Relaxed surfaces of Mg5Te4Se (P3m1)

Miller indices refer to the conventional cell with roughly a = 4.5 Å, c = 36.9 Å. A slab's termination, or an adsorbate's site, needn't be the most stable one. Unless it was free, the lattice is the bulk crystal's, which may come from another functional.

A (11-21) slab (50 Mg, 10 Se and 40 Te atoms), relaxed in r2SCAN+rVV10 with the first 37 atoms held:
100
Lattice="7.7773 0 0 3.8887 36.5605 0 0 0 25.3528" pbc="T T F"
Mg 3.889 21.256 10.719
Te 6.481 22.219 10.778
Mg 6.481 25.007 10.949
Te 3.889 25.97 11.009
Mg 3.889 28.758 11.18
Te 6.481 29.721 11.239
Mg 6.481 32.51 11.411
Te 3.889 33.471 11.47
Mg 3.889 36.26 11.642
Se 2.592 0.339 11.681
Mg 2.592 2.897 11.838
Te 7.777 3.87 11.898
Mg 7.777 6.659 12.07
Se 2.592 7.297 12.109
Mg 2.592 9.855 12.267
Te 7.777 10.829 12.327
Mg 7.777 13.617 12.498
Te 2.592 14.579 12.557
Mg 2.592 17.367 12.729
Te 7.777 18.33 12.788
Mg 7.777 21.118 12.96
Te 2.592 22.081 13.019
Mg 10.37 24.869 13.19
Te 7.777 25.832 13.25
Mg 7.777 28.62 13.421
Te 10.37 29.583 13.48
Mg 10.37 32.372 13.652
Te 7.777 33.333 13.711
Se 6.481 0.201 13.922
Mg 7.777 36.122 13.883
Mg 6.481 2.759 14.079
Te 3.889 3.732 14.139
Mg 3.889 6.521 14.311
Se 6.481 7.159 14.35
Mg 6.481 9.717 14.507
Te 3.889 10.692 14.567
Mg 3.889 13.479 14.739
Te 7.684 3.796 7.289
Se 2.643 0.569 7.363
Te 7.578 11.055 7.543
Mg 2.528 3.011 7.74
Se 2.537 7.455 7.817
Te 2.746 14.772 7.798
Mg 0.268 0.894 7.878
Te 7.621 18.534 8.055
Mg 2.124 9.885 8.231
Mg 8.162 6.342 8.395
Mg 8.175 13.58 8.402
Te 2.771 22.24 8.373
Mg 2.176 17.306 8.646
Te 7.614 25.975 8.602
Te 10.528 29.726 8.834
Mg 8.193 21.055 8.944
Te 7.593 33.389 9.007
Mg 9.96 24.771 9.197
Mg 8.188 28.502 9.439
Mg 7.646 36.06 9.492
Se 6.322 0.457 9.604
Mg 6.385 3.016 9.706
Te 3.913 4.149 9.723
Mg 9.911 32.208 9.732
Mg 3.901 6.938 9.908
Mg 6.526 10.107 9.911
Se 6.489 7.474 9.957
Te 3.868 10.984 10.047
Mg 3.855 13.854 10.15
Te 6.511 14.714 10.272
Mg 6.525 17.566 10.39
Te 3.873 18.426 10.505
Te 6.499 14.467 14.8
Mg 6.499 17.304 15.086
Te 3.858 18.209 15.056
Mg 3.867 21.059 15.329
Te 6.52 21.943 15.3
Te 3.863 25.681 15.519
Mg 4.242 35.617 15.54
Mg 6.515 24.802 15.566
Mg 2.125 2.45 15.841
Mg 3.887 28.54 15.79
Te 6.538 29.409 15.752
Mg 8.16 6.014 15.911
Se 2.592 0.052 16.001
Te 3.92 32.976 16.007
Mg 6.666 32.261 16.16
Mg 2.137 9.43 16.272
Se 2.611 7.006 16.433
Mg 8.167 13.071 16.493
Te 7.52 3.489 16.559
Mg 2.19 16.78 16.73
Te 7.539 10.47 16.973
Mg 8.2 20.555 16.997
Te 2.765 14.155 17.185
Mg 9.964 24.322 17.241
Te 7.643 17.929 17.508
Mg 8.202 28.068 17.495
Te 2.751 21.697 17.759
Mg 9.866 31.749 17.807
Te 7.623 25.435 17.998
Te 10.575 29.128 18.229
Te 7.719 33.086 18.446

A (10-10) slab (50 Mg, 10 Se and 40 Te atoms), relaxed in r2SCAN+rVV10 with the first 40 atoms held:
100
Lattice="4.4902 0 0 0 36.4915 0 0 0 31.1708" pbc="T T F"
Se 0 0.616 12.345
Mg 0 3.179 12.345
Se 0 7.587 12.345
Mg 0 10.15 12.345
Te 0 14.883 12.345
Mg 0 17.676 12.345
Te 0 22.399 12.345
Mg 0 25.193 12.345
Te 0 29.916 12.345
Mg 0 32.709 12.345
Te 0 4.154 14.937
Mg 0 6.948 14.937
Te 0 11.126 14.937
Mg 0 13.919 14.937
Te 0 18.641 14.937
Mg 0 21.434 14.937
Te 0 26.157 14.937
Mg 0 28.951 14.937
Te 0 33.672 14.937
Mg 0 36.467 14.937
Se 2.245 0.616 16.234
Mg 2.245 3.179 16.234
Se 2.245 7.587 16.234
Mg 2.245 10.15 16.234
Te 2.245 14.883 16.234
Mg 2.245 17.676 16.234
Te 2.245 22.399 16.234
Mg 2.245 25.193 16.234
Te 2.245 29.916 16.234
Mg 2.245 32.709 16.234
Te 2.245 4.154 18.826
Mg 2.245 6.948 18.826
Te 2.245 11.126 18.826
Mg 2.245 13.919 18.826
Te 2.245 18.641 18.826
Mg 2.245 21.434 18.826
Te 2.245 26.157 18.826
Mg 2.245 28.951 18.826
Te 2.245 33.672 18.826
Mg 2.245 36.467 18.826
Te 0 3.961 6.945
Te 0 10.791 6.897
Te 0 18.376 6.851
Te 0 25.92 6.851
Te 0 33.562 6.897
Mg 0 13.325 7.724
Mg 0 20.902 7.703
Mg 0 28.446 7.698
Mg 0 35.976 8.04
Mg 0 6.391 8.057
Mg 2.245 3.185 8.349
Mg 2.245 17.665 8.28
Mg 2.245 25.211 8.283
Mg 2.245 32.76 8.274
Mg 2.245 10.109 8.353
Te 2.245 14.775 8.387
Te 2.245 22.326 8.402
Te 2.245 29.87 8.397
Se 2.245 0.587 8.721
Se 2.245 7.513 8.72
Te 2.245 4.104 11.031
Te 2.245 11.109 11.009
Mg 2.245 13.902 11.049
Te 2.245 18.593 10.968
Mg 2.245 21.4 11.048
Te 2.245 26.12 10.973
Mg 2.245 28.928 11.046
Te 2.245 33.597 10.988
Mg 2.245 6.875 11.23
Mg 2.245 36.384 11.224
Se 0 0.606 19.983
Se 0 7.631 19.973
Mg 0 3.163 20.087
Mg 0 10.188 20.119
Mg 0 17.665 20.114
Mg 0 25.154 20.104
Mg 0 32.624 20.07
Te 0 14.873 20.184
Te 0 22.355 20.199
Te 0 29.83 20.21
Mg 0 6.944 22.504
Mg 0 36.288 22.494
Te 0 4.119 22.722
Te 0 11.25 22.727
Te 0 33.461 22.734
Te 0 18.622 22.751
Te 0 26.053 22.758
Mg 0 14.11 22.901
Mg 0 21.49 22.898
Mg 0 28.917 22.901
Mg 2.245 2.724 23.321
Mg 2.245 9.877 23.393
Mg 2.245 32.068 23.425
Mg 2.245 17.259 23.519
Mg 2.245 24.662 23.485
Se 2.245 0.319 23.627
Se 2.245 7.461 23.638
Te 2.245 14.739 24.37
Te 2.245 22.147 24.355
Te 2.245 29.577 24.356

A (11-20) slab (80 Mg, 16 Se and 64 Te atoms), relaxed in r2SCAN+rVV10 with the first 40 atoms held:
160
Lattice="7.7773 0 0 0 36.4915 0 0 0 30.0358" pbc="T T F"
Se 6.481 0.616 13.895
Mg 6.481 3.179 13.895
Te 3.889 4.154 13.895
Mg 3.889 6.948 13.895
Se 6.481 7.587 13.895
Mg 6.481 10.15 13.895
Te 3.889 11.126 13.895
Mg 3.889 13.919 13.895
Te 6.481 14.883 13.895
Mg 6.481 17.676 13.895
Te 3.889 18.641 13.895
Mg 3.889 21.434 13.895
Te 6.481 22.399 13.895
Mg 6.481 25.193 13.895
Te 3.889 26.157 13.895
Mg 3.889 28.951 13.895
Te 6.481 29.916 13.895
Mg 6.481 32.709 13.895
Te 3.889 33.672 13.895
Mg 3.889 36.467 13.895
Se 2.592 0.616 16.14
Mg 2.592 3.179 16.14
Te 0 4.154 16.14
Mg 0 6.948 16.14
Se 2.592 7.587 16.14
Mg 2.592 10.15 16.14
Te 0 11.126 16.14
Mg 0 13.919 16.14
Te 2.592 14.883 16.14
Mg 2.592 17.676 16.14
Te 0 18.641 16.14
Mg 0 21.434 16.14
Te 2.592 22.399 16.14
Mg 2.592 25.193 16.14
Te 0 26.157 16.14
Mg 0 28.951 16.14
Te 2.592 29.916 16.14
Mg 2.592 32.709 16.14
Te 0 33.672 16.14
Mg 0 36.467 16.14
Te 2.732 14.765 6.845
Te 7.6 18.526 6.826
Te 2.759 22.257 6.827
Te 7.61 25.997 6.825
Te 2.738 29.778 6.844
Te 7.561 11.02 6.879
Te 7.578 33.523 6.909
Te 7.538 4.032 6.957
Se 2.539 0.514 7.523
Se 2.525 7.496 7.532
Mg 2.143 17.325 7.544
Mg 0.43 21.073 7.542
Mg 2.156 24.804 7.544
Mg 0.432 28.545 7.545
Mg 0.401 13.579 7.562
Mg 2.13 32.32 7.602
Mg 2.104 2.939 7.743
Mg 2.113 9.926 7.694
Mg 0.295 6.472 8.022
Mg 0.33 35.943 8.009
Mg 3.877 14.011 9.238
Mg 6.48 17.731 9.215
Mg 3.881 21.452 9.214
Mg 6.48 25.193 9.21
Mg 3.868 28.931 9.212
Mg 6.465 3.104 9.325
Mg 6.466 10.194 9.284
Te 6.523 14.902 9.331
Te 3.828 18.618 9.318
Te 6.526 22.36 9.322
Te 3.834 26.099 9.318
Te 6.519 29.802 9.334
Mg 6.471 32.617 9.258
Te 3.857 11.193 9.392
Te 3.847 33.534 9.395
Te 3.88 4.118 9.466
Se 6.429 0.539 9.643
Mg 3.871 6.921 9.606
Se 6.427 7.622 9.64
Mg 3.864 36.353 9.585
Te 7.759 4.13 11.602
Te 7.733 11.157 11.602
Mg 0.006 13.959 11.631
Te 2.628 14.891 11.596
Mg 2.579 17.696 11.635
Te 7.729 18.626 11.578
Mg 0.005 21.435 11.635
Te 2.635 22.363 11.574
Mg 2.591 25.173 11.638
Te 7.736 26.092 11.571
Te 2.618 29.816 11.577
Te 7.76 33.569 11.579
Mg 2.569 3.142 11.697
Mg 2.565 10.207 11.655
Mg 7.769 28.896 11.653
Mg 2.591 32.612 11.686
Se 2.549 0.577 11.764
Mg 0.011 6.932 11.768
Se 2.555 7.635 11.774
Mg 0.003 36.37 11.783
Se 6.438 0.577 18.272
Mg 6.458 3.142 18.339
Mg 3.9 6.932 18.268
Se 6.444 7.635 18.262
Mg 3.892 36.37 18.253
Te 3.87 4.13 18.434
Mg 6.454 10.207 18.381
Te 3.844 11.157 18.434
Mg 3.895 13.959 18.405
Te 6.517 14.891 18.439
Mg 6.468 17.696 18.401
Mg 3.894 21.435 18.401
Mg 6.48 25.173 18.397
Mg 3.88 28.896 18.383
Mg 6.48 32.612 18.35
Te 3.84 18.626 18.458
Te 6.523 22.363 18.461
Te 3.847 26.092 18.465
Te 6.507 29.816 18.459
Te 3.871 33.569 18.457
Se 2.54 0.539 20.393
Mg 7.759 6.921 20.43
Se 2.538 7.622 20.396
Mg 7.753 36.353 20.451
Te 7.769 4.118 20.57
Te 7.745 11.193 20.644
Te 7.736 33.534 20.641
Mg 2.577 3.104 20.711
Te 2.634 14.902 20.705
Te 7.717 18.618 20.718
Te 2.638 22.36 20.714
Te 7.723 26.099 20.718
Te 2.631 29.802 20.701
Mg 2.578 10.194 20.752
Mg 7.765 14.011 20.798
Mg 2.591 17.731 20.82
Mg 7.77 21.452 20.822
Mg 2.592 25.193 20.826
Mg 7.756 28.931 20.824
Mg 2.583 32.617 20.778
Mg 4.184 6.472 22.013
Mg 4.218 35.943 22.027
Mg 5.992 2.939 22.292
Mg 6.001 9.926 22.342
Mg 6.018 32.32 22.433
Se 6.428 0.514 22.513
Se 6.414 7.496 22.504
Mg 4.29 13.579 22.474
Mg 6.032 17.325 22.492
Mg 4.318 21.073 22.494
Mg 6.045 24.804 22.492
Mg 4.32 28.545 22.49
Te 3.65 4.032 23.079
Te 3.69 33.523 23.127
Te 3.672 11.02 23.157
Te 6.621 14.765 23.19
Te 3.712 18.526 23.21
Te 6.648 22.257 23.208
Te 3.721 25.997 23.211
Te 6.627 29.778 23.192
